Relaxed point defects in CuIn2PSe2 (I-4m2)

Each is one defect in a periodic cell, named by the atoms that it adds and removes. Nearby atoms may have rearranged, and its site needn't be the most stable one. Unless it was free, the lattice is the bulk crystal's, which may come from another functional.

One Cu vacancy (Cu9In20P10Se20), relaxed in r2SCAN+rVV10:
59
Lattice="2.0653 -6.1958 8.6676 4.1305 -12.3915 0 16.5221 -8.261 17.3352" pbc="T T T"
Se 2.053 -4.129 1.255
In 2.068 -2.016 2.826
In 2.065 -6.196 2.867
P 4.131 -10.318 4.319
P 4.122 -2.076 4.333
P 4.128 -6.197 4.35
In 4.131 -12.392 5.78
In 8.256 -12.396 5.8
In 4.08 -8.277 5.831
In 4.078 -4.128 5.841
Se 6.19 -12.382 7.41
Se 6.185 -8.245 7.418
Se 6.188 -4.141 7.416
Se 6.192 -16.594 7.458
Cu 6.19 -14.492 8.599
Cu 10.31 -14.465 8.667
Cu 6.182 -10.314 8.67
Cu 10.326 -10.326 8.67
Cu 6.153 -6.194 8.736
Se 8.185 -18.585 9.877
Se 8.244 -14.458 9.917
Se 12.385 -14.458 9.919
Se 8.257 -10.328 9.923
Se 8.268 -6.195 9.919
In 8.261 -16.567 11.493
In 12.392 -16.522 11.534
In 8.247 -12.402 11.534
In 12.397 -12.394 11.534
In 8.256 -8.259 11.534
P 10.317 -16.519 12.998
P 14.466 -16.525 12.998
P 10.324 -12.389 13.002
P 10.329 -8.263 13.002
In 14.473 -18.587 14.48
In 10.31 -14.458 14.48
In 14.462 -14.452 14.468
In 10.326 -10.326 14.489
In 14.509 -10.329 14.508
Se 12.392 -18.589 16.079
Se 16.533 -18.603 16.086
Se 12.391 -14.455 16.079
Se 16.528 -14.466 16.078
Se 12.399 -10.315 16.084
Cu 16.536 -16.534 17.337
Cu 12.407 -12.383 17.334
Cu 16.527 -12.356 17.266
Cu 16.565 -20.654 17.403
Se 18.664 -20.655 18.545
Se 14.461 -16.52 18.591
Se 18.6 -16.524 18.591
Se 14.473 -12.39 18.585
In 18.587 -22.673 20.16
In 18.584 -18.636 20.161
In 14.471 -14.446 20.201
P 20.652 -22.726 21.654
P 16.53 -18.577 21.669
P 16.525 -14.455 21.686
In 20.703 -24.767 23.166
Se 18.591 -16.45 24.793

Zn in place of one In atom (Cu9In17P9Se18Zn, charge -1), relaxed in r2SCAN+rVV10:
54
Lattice="-6.1958 -6.1958 -8.6676 -6.1958 6.1958 -8.6676 6.1958 -6.1958 -8.6676" pbc="T T T"
In -4.175 -4.151 -23.11
In -8.216 -4.148 -23.11
P -6.195 -4.263 -21.588
In -2.07 -10.32 -20.205
In -2.114 -6.198 -20.167
In -6.198 -2.126 -20.236
In -2.066 -2.076 -20.205
Se -4.231 -6.191 -18.675
Se -8.261 -2.071 -18.601
Se -4.133 -2.07 -18.603
Cu -4.136 -8.22 -17.377
Cu -4.141 -4.165 -17.376
Cu -0.007 -8.257 -17.33
Cu -0.005 -4.13 -17.328
Cu -0.002 0.002 -17.328
Se -2.077 -8.278 -16.072
Se -6.199 -4.131 -16.094
Se -2.077 -4.115 -16.073
Se -10.318 -0.004 -16.083
Se -6.196 -0.002 -16.094
Se -2.077 -0.002 -16.083
In -2.055 -6.197 -14.488
In -6.198 -2.069 -14.485
In -2.021 -2.053 -14.441
In 2.017 -2.054 -14.441
P -4.132 -6.196 -13.007
P -0.001 -6.195 -12.987
P -8.263 -2.057 -13.005
P -4.133 -2.056 -13.005
P -8.261 2.053 -13.005
P -4.131 2.053 -13.005
P -0.002 -1.93 -12.918
In -0.003 -4.07 -11.567
In -4.13 -4.123 -11.537
In -4.084 -0.002 -11.499
Zn -0.002 0.001 -11.538
In -4.13 4.121 -11.538
Se -1.968 0.001 -10.006
Se -6.197 -4.127 -9.927
Se -2.065 -4.117 -9.933
Se 2.06 -4.118 -9.934
Se -6.197 0.003 -9.926
Se -6.196 4.134 -9.926
Cu -2.065 -6.193 -8.697
Cu 2.063 -6.194 -8.697
Cu -2.076 -2.025 -8.703
Cu -2.071 2.03 -8.708
Se -4.129 -2.083 -7.404
Se -0.004 -2.071 -7.427
Se -4.127 2.079 -7.405
In 0 -4.133 -5.818
In -4.142 -0.002 -5.82
In 0 -0.005 -5.828
P -2.065 -0.001 -4.339
